Relaxed structures: K18Ba18Sb17Te

A second Te atom was put on Sb sites at different distances from the first, in Te-doped KBaSb. All runs used one cell of 54 atoms, in which the atoms and the lattice relaxed.

K18Ba18Sb17Te (R3m), relaxed in r2SCAN:
{"group": "R3m", "cell": {"a": 15.632, "c": 31.366}, "sites": [["Ba", "9b", 0.0463, 0.5232, 0.7498], ["Ba", "9b", 0.0584, 0.5292, 0.9155], ["Ba", "9b", 0.0584, 0.5292, 0.0832], ["Ba", "9b", 0.0588, 0.5294, 0.584], ["Ba", "9b", 0.0589, 0.5295, 0.2505], ["Ba", "9b", 0.0626, 0.5313, 0.4171], ["K", "9b", 0.1627, 0.0813, 0.3315], ["K", "9b", 0.1627, 0.0814, 0.5007], ["K", "9b", 0.1648, 0.0824, 0.8345], ["K", "9b", 0.1654, 0.0827, 0.6669], ["K", "9b", 0.1663, 0.0831, 0.0013], ["K", "9b", 0.1668, 0.0834, 0.1652], ["Sb", "3a", 0, 0, 0.2473], ["Sb", "3a", 0, 0, 0.4161], ["Sb", "3a", 0, 0, 0.5842], ["Sb", "3a", 0, 0, 0.7507], ["Sb", "3a", 0, 0, 0.9185], ["Sb", "18c", 0.0001, 0.3342, 0.667], ["Sb", "18c", 0.0007, 0.3335, 0.1663], ["Te", "3a", 0, 0, 0.0833]]}

K18Ba18Sb17Te (R3m), relaxed in PBEsol:
{"group": "R3m", "cell": {"a": 15.435, "c": 30.867}, "sites": [["Ba", "9b", 0.0461, 0.5231, 0.7498], ["Ba", "9b", 0.0584, 0.5292, 0.9156], ["Ba", "9b", 0.0584, 0.5292, 0.0833], ["Ba", "9b", 0.0588, 0.5294, 0.5839], ["Ba", "9b", 0.0589, 0.5295, 0.2505], ["Ba", "9b", 0.0626, 0.5313, 0.417], ["K", "9b", 0.1627, 0.0814, 0.3315], ["K", "9b", 0.1629, 0.0814, 0.5008], ["K", "9b", 0.165, 0.0825, 0.8344], ["K", "9b", 0.1657, 0.0828, 0.667], ["K", "9b", 0.1663, 0.0831, 0.0012], ["K", "9b", 0.1667, 0.0834, 0.1652], ["Sb", "3a", 0, 0, 0.2474], ["Sb", "3a", 0, 0, 0.4162], ["Sb", "3a", 0, 0, 0.5843], ["Sb", "3a", 0, 0, 0.7506], ["Sb", "3a", 0, 0, 0.9184], ["Sb", "18c", 0.0001, 0.3342, 0.667], ["Sb", "18c", 0.0007, 0.3335, 0.1662], ["Te", "3a", 0, 0, 0.0833]]}

K18Ba18Sb17Te (R3m), relaxed in r2SCAN+rVV10:
{"group": "R3m", "cell": {"a": 15.515, "c": 31.182}, "sites": [["Ba", "9b", 0.0465, 0.5232, 0.7498], ["Ba", "9b", 0.058, 0.529, 0.9157], ["Ba", "9b", 0.058, 0.529, 0.0832], ["Ba", "9b", 0.0583, 0.5292, 0.5839], ["Ba", "9b", 0.0585, 0.5292, 0.2505], ["Ba", "9b", 0.0623, 0.5311, 0.417], ["K", "9b", 0.1627, 0.0813, 0.3315], ["K", "9b", 0.1628, 0.0814, 0.5006], ["K", "9b", 0.1647, 0.0824, 0.8345], ["K", "9b", 0.1653, 0.0827, 0.6669], ["K", "9b", 0.1662, 0.0831, 0.0013], ["K", "9b", 0.1667, 0.0833, 0.1651], ["Sb", "3a", 0, 0, 0.2473], ["Sb", "3a", 0, 0, 0.4161], ["Sb", "3a", 0, 0, 0.5841], ["Sb", "3a", 0, 0, 0.7506], ["Sb", "3a", 0, 0, 0.9185], ["Sb", "18c", 0.0001, 0.3341, 0.667], ["Sb", "18c", 0.0006, 0.3334, 0.1663], ["Te", "3a", 0, 0, 0.0832]]}

K9Ba9Sb8Te (R3m), close pair, relaxed in r2SCAN:
{"group": "R3m", "cell": {"a": 15.653, "c": 31.323}, "sites": [["Ba", "9b", 0.0456, 0.5228, 0.9156], ["Ba", "9b", 0.0461, 0.523, 0.7503], ["Ba", "9b", 0.0581, 0.529, 0.082], ["Ba", "9b", 0.0584, 0.5292, 0.2503], ["Ba", "9b", 0.0621, 0.531, 0.5843], ["Ba", "9b", 0.0622, 0.5311, 0.4175], ["K", "9b", 0.161, 0.0805, 0.4988], ["K", "9b", 0.1635, 0.0818, 0.6676], ["K", "9b", 0.165, 0.0825, 0.33], ["K", "9b", 0.1656, 0.0828, 0.8346], ["K", "9b", 0.1666, 0.0833, 0.0024], ["K", "9b", 0.1685, 0.0843, 0.1664], ["Sb", "3a", 0, 0, 0.4134], ["Sb", "3a", 0, 0, 0.5835], ["Sb", "3a", 0, 0, 0.7514], ["Sb", "3a", 0, 0, 0.9191], ["Sb", "18c", 0.0006, 0.3338, 0.0001], ["Sb", "18c", 0.0014, 0.3334, 0.1667], ["Te", "3a", 0, 0, 0.0851], ["Te", "3a", 0, 0, 0.2472]]}

K9Ba9Sb8Te (R3m), close pair, relaxed in PBEsol:
{"group": "R3m", "cell": {"a": 15.43, "c": 30.872}, "sites": [["Ba", "9b", 0.0462, 0.5231, 0.9156], ["Ba", "9b", 0.047, 0.5235, 0.7502], ["Ba", "9b", 0.0582, 0.5291, 0.082], ["Ba", "9b", 0.0584, 0.5292, 0.2503], ["Ba", "9b", 0.062, 0.531, 0.5843], ["Ba", "9b", 0.0621, 0.5311, 0.4175], ["K", "9b", 0.1612, 0.0806, 0.4988], ["K", "9b", 0.1638, 0.0819, 0.6676], ["K", "9b", 0.1652, 0.0826, 0.33], ["K", "9b", 0.1659, 0.083, 0.8346], ["K", "9b", 0.1667, 0.0834, 0.0023], ["K", "9b", 0.1685, 0.0842, 0.1665], ["Sb", "3a", 0, 0, 0.4134], ["Sb", "3a", 0, 0, 0.5835], ["Sb", "3a", 0, 0, 0.7514], ["Sb", "3a", 0, 0, 0.919], ["Sb", "18c", 0.0006, 0.3338, 0.0001], ["Sb", "18c", 0.0014, 0.3333, 0.1668], ["Te", "3a", 0, 0, 0.085], ["Te", "3a", 0, 0, 0.2473]]}

K9Ba9Sb8Te (R3m), close pair, relaxed in r2SCAN+rVV10:
{"group": "R3m", "cell": {"a": 15.533, "c": 31.131}, "sites": [["Ba", "9b", 0.0456, 0.5228, 0.9157], ["Ba", "9b", 0.0462, 0.5231, 0.7502], ["Ba", "9b", 0.0576, 0.5288, 0.0821], ["Ba", "9b", 0.0579, 0.529, 0.2503], ["Ba", "9b", 0.0617, 0.5308, 0.5842], ["Ba", "9b", 0.0619, 0.5309, 0.4174], ["K", "9b", 0.1611, 0.0805, 0.4988], ["K", "9b", 0.1635, 0.0818, 0.6676], ["K", "9b", 0.1649, 0.0825, 0.33], ["K", "9b", 0.1655, 0.0828, 0.8347], ["K", "9b", 0.1664, 0.0832, 0.0024], ["K", "9b", 0.1682, 0.0841, 0.1664], ["Sb", "3a", 0, 0, 0.4134], ["Sb", "3a", 0, 0, 0.5835], ["Sb", "3a", 0, 0, 0.7514], ["Sb", "3a", 0, 0, 0.9191], ["Sb", "18c", 0.0005, 0.3338, 0.0001], ["Sb", "18c", 0.0013, 0.3333, 0.1667], ["Te", "3a", 0, 0, 0.0851], ["Te", "3a", 0, 0, 0.2473]]}

K9Ba9Sb8Te (P1), middle pair, relaxed in r2SCAN:
54
Lattice="-4.5074 7.808 10.4813 -4.5071 -7.8085 10.4818 9.0164 -0.0005 10.4823" pbc="T T T"
Te 0.039 0.006 2.612
K -1.116 -1.956 5.17
K 2.26 -0.015 5.225
K -1.11 1.952 5.174
Ba -2.586 -4.62 7.794
Sb -0.03 -0.002 7.779
Ba 5.312 -0.002 7.908
Ba -2.64 4.592 7.88
K -1.136 -1.882 10.428
K 2.2 0.028 10.426
K -1.108 1.918 10.419
Sb -0.042 -5.168 10.495
Te -4.493 -2.607 10.499
Sb 4.508 -2.59 10.509
Sb -4.51 2.564 10.497
Sb -0.008 5.198 10.485
Ba 1.858 -3.204 13.079
Sb -0.03 0.015 13.078
Ba 5.151 -0.005 13.082
Ba 1.85 3.238 13.1
Ba -2.548 4.446 13.099
Ba -2.5 -4.49 13.17
Ba -3.716 0.068 13.172
Sb -0.016 -5.192 15.719
Sb -4.5 -2.608 15.678
K -1.114 -1.889 15.731
K 2.197 0.009 15.718
Sb -4.497 2.591 15.722
Sb 4.512 2.604 15.719
Sb -0.007 5.199 15.724
Sb 4.507 -2.592 15.75
K -1.085 1.918 15.77
K 3.374 5.889 15.791
Ba 5.297 0.072 18.22
Ba -2.66 -4.579 18.303
Ba 1.797 -3.257 18.267
Ba -2.648 4.6 18.324
Ba -3.714 -0.01 18.357
Sb 0.02 -0.026 18.368
Ba 1.848 3.207 18.379
K 3.429 -5.841 21.016
Sb 0.05 -5.207 20.981
K -1.122 -1.951 20.962
K -6.749 -0.004 20.993
K 2.232 -0.047 20.975
K -1.138 1.922 20.97
K 3.407 5.848 21.003
Ba -3.676 -0.02 23.599
Sb -0.004 -0.032 23.599
Ba 1.826 3.167 23.578
Ba 1.763 -3.216 23.674
K 2.219 -0.02 26.229
K -1.117 1.922 26.217
Sb 0.014 0.033 28.888

K9Ba9Sb8Te (P1), middle pair, relaxed in PBEsol:
54
Lattice="-4.4451 7.6991 10.329 -4.4439 -7.6981 10.3288 8.8907 -0.0006 10.3296" pbc="T T T"
Te 0.046 0.012 2.574
K -1.103 -1.927 5.09
K -1.099 1.925 5.1
K 2.229 -0.013 5.156
Ba -2.55 -4.548 7.685
Sb -0.037 -0.004 7.667
Ba 5.238 -0.003 7.79
Ba -2.605 4.525 7.766
Sb -0.037 -5.096 10.341
K -1.118 -1.86 10.279
K 2.172 0.026 10.266
K -1.093 1.895 10.27
Sb -4.447 2.533 10.347
Sb -0.01 5.125 10.329
Te -4.428 -2.572 10.351
Sb 4.446 -2.554 10.359
Ba 1.832 -3.16 12.887
Sb -0.017 0.015 12.887
Ba 5.072 -0.003 12.892
Ba 1.825 3.194 12.909
Ba -2.516 4.398 12.911
Ba -2.474 -4.435 12.972
Ba -3.66 0.066 12.974
Sb -4.435 -2.571 15.444
Sb -0.015 -5.119 15.49
Sb 4.445 -2.556 15.523
K -1.098 -1.865 15.5
K 2.171 0.008 15.494
K -1.07 1.894 15.538
Sb -4.433 2.558 15.49
Sb 4.447 2.569 15.491
Sb -0.008 5.127 15.496
K 3.326 5.805 15.561
Ba -2.623 -4.511 18.036
Ba 1.776 -3.214 18.006
Ba 5.22 0.068 17.961
Ba -3.663 -0.008 18.09
Sb 0.019 -0.026 18.101
Ba 1.822 3.166 18.112
Ba -2.613 4.532 18.056
K 3.378 -5.759 20.709
Sb 0.045 -5.135 20.676
K -1.11 -1.924 20.657
K -6.652 -0.003 20.683
K 2.205 -0.046 20.669
K -1.122 1.898 20.664
K 3.358 5.769 20.7
Ba 1.801 3.121 23.236
Ba 1.741 -3.17 23.323
Ba -3.63 -0.018 23.257
Sb -0.003 -0.033 23.254
K 2.193 -0.019 25.847
K -1.102 1.898 25.833
Sb 0.012 0.036 28.464

K9Ba9Sb8Te (P1), middle pair, relaxed in r2SCAN+rVV10:
54
Lattice="-4.4703 7.7446 10.4254 -4.4715 -7.7467 10.4264 8.9419 0 10.426" pbc="T T T"
Te 0.033 0.003 2.596
K -1.107 -1.939 5.142
K -1.102 1.933 5.148
K 2.236 -0.015 5.193
Sb -0.03 -0.006 7.74
Ba -2.566 -4.573 7.756
Ba -2.615 4.55 7.832
Ba 5.261 0 7.858
Sb -0.045 -5.129 10.44
Te -4.459 -2.587 10.444
Sb 4.471 -2.571 10.449
K -1.127 -1.866 10.377
K 2.184 0.027 10.372
K -1.096 1.903 10.364
Sb -4.472 2.542 10.441
Sb -0.008 5.156 10.431
Ba 1.843 -3.185 13.015
Sb -0.026 0.016 13.009
Ba 5.11 -0.005 13.016
Ba 1.842 3.218 13.031
Ba -2.529 4.407 13.029
Ba -2.492 -4.452 13.096
Ba -3.693 0.061 13.098
Sb -0.018 -5.154 15.636
Sb -4.465 -2.589 15.6
K -1.105 -1.877 15.647
K 2.181 0.008 15.635
Sb -4.46 2.57 15.638
Sb 4.474 2.584 15.635
Sb -0.007 5.158 15.641
Sb 4.47 -2.573 15.662
K -1.077 1.901 15.684
K 3.35 5.843 15.704
Ba 5.241 0.066 18.135
Ba -2.632 -4.539 18.211
Ba 1.792 -3.234 18.177
Ba -2.624 4.555 18.231
Ba -3.691 -0.01 18.257
Sb 0.021 -0.026 18.27
Ba 1.835 3.187 18.277
K 3.401 -5.796 20.904
Sb 0.047 -5.164 20.869
K -1.115 -1.934 20.851
K -6.698 -0.008 20.882
K 2.212 -0.045 20.865
K -1.132 1.907 20.857
K 3.379 5.8 20.887
Ba 1.757 -3.191 23.539
Ba -3.653 -0.017 23.47
Sb -0.005 -0.03 23.471
Ba 1.81 3.144 23.453
K 2.2 -0.018 26.088
K -1.109 1.906 26.076
Sb 0.011 0.034 28.732

K9Ba9Sb8Te (R3m), far pair, relaxed in r2SCAN:
{"group": "R3m", "cell": {"a": 15.656, "c": 31.302}, "sites": [["Ba", "9b", 0.0469, 0.5235, 0.0829], ["Ba", "9b", 0.0513, 0.5257, 0.7502], ["Ba", "9b", 0.0582, 0.5291, 0.9162], ["Ba", "9b", 0.0585, 0.5293, 0.2491], ["Ba", "9b", 0.0586, 0.5293, 0.5845], ["Ba", "9b", 0.062, 0.531, 0.4168], ["K", "9b", 0.1631, 0.0816, 0.835], ["K", "9b", 0.1636, 0.0818, 0.665], ["K", "9b", 0.1647, 0.0823, 0.333], ["K", "9b", 0.1652, 0.0826, 0.4988], ["K", "9b", 0.167, 0.0835, 0.1664], ["K", "9b", 0.1672, 0.0836, 0.0014], ["Sb", "3a", 0, 0, 0.2493], ["Sb", "3a", 0, 0, 0.5813], ["Sb", "3a", 0, 0, 0.75], ["Sb", "3a", 0, 0, 0.9193], ["Sb", "18c", 0, 0.3326, 0.3341], ["Sb", "18c", 0.0001, 0.3329, 0.4996], ["Te", "3a", 0, 0, 0.0839], ["Te", "3a", 0, 0, 0.416]]}

K9Ba9Sb8Te (R3m), far pair, relaxed in PBEsol:
{"group": "R3m", "cell": {"a": 15.432, "c": 30.869}, "sites": [["Ba", "9b", 0.0473, 0.5237, 0.0829], ["Ba", "9b", 0.0519, 0.526, 0.7503], ["Ba", "9b", 0.058, 0.529, 0.9162], ["Ba", "9b", 0.0583, 0.5291, 0.2492], ["Ba", "9b", 0.0584, 0.5292, 0.5845], ["Ba", "9b", 0.0621, 0.5311, 0.4168], ["K", "9b", 0.1634, 0.0817, 0.835], ["K", "9b", 0.1638, 0.0819, 0.665], ["K", "9b", 0.1647, 0.0824, 0.333], ["K", "9b", 0.1653, 0.0826, 0.4989], ["K", "9b", 0.1671, 0.0836, 0.1665], ["K", "9b", 0.1673, 0.0837, 0.0014], ["Sb", "3a", 0, 0, 0.2493], ["Sb", "3a", 0, 0, 0.5813], ["Sb", "3a", 0, 0, 0.75], ["Sb", "3a", 0, 0, 0.9192], ["Sb", "18c", 0, 0.3329, 0.4995], ["Sb", "18c", 0, 0.3326, 0.3341], ["Te", "3a", 0, 0, 0.0839], ["Te", "3a", 0, 0, 0.416]]}

K9Ba9Sb8Te (R3m), far pair, relaxed in r2SCAN+rVV10:
{"group": "R3m", "cell": {"a": 15.54, "c": 31.111}, "sites": [["Ba", "9b", 0.0468, 0.5234, 0.083], ["Ba", "9b", 0.0515, 0.5257, 0.7501], ["Ba", "9b", 0.0577, 0.5289, 0.9163], ["Ba", "9b", 0.0581, 0.529, 0.2493], ["Ba", "9b", 0.0582, 0.5291, 0.5843], ["Ba", "9b", 0.0617, 0.5308, 0.4168], ["K", "9b", 0.1632, 0.0816, 0.835], ["K", "9b", 0.1635, 0.0818, 0.6651], ["K", "9b", 0.1645, 0.0822, 0.3331], ["K", "9b", 0.1651, 0.0826, 0.4988], ["K", "9b", 0.1667, 0.0834, 0.1663], ["K", "9b", 0.1671, 0.0835, 0.0015], ["Sb", "3a", 0, 0, 0.2493], ["Sb", "3a", 0, 0, 0.5813], ["Sb", "3a", 0, 0, 0.75], ["Sb", "3a", 0, 0, 0.9192], ["Sb", "18c", 0, 0.3327, 0.334], ["Sb", "18c", 0, 0.333, 0.4996], ["Te", "3a", 0, 0, 0.0838], ["Te", "3a", 0, 0, 0.416]]}
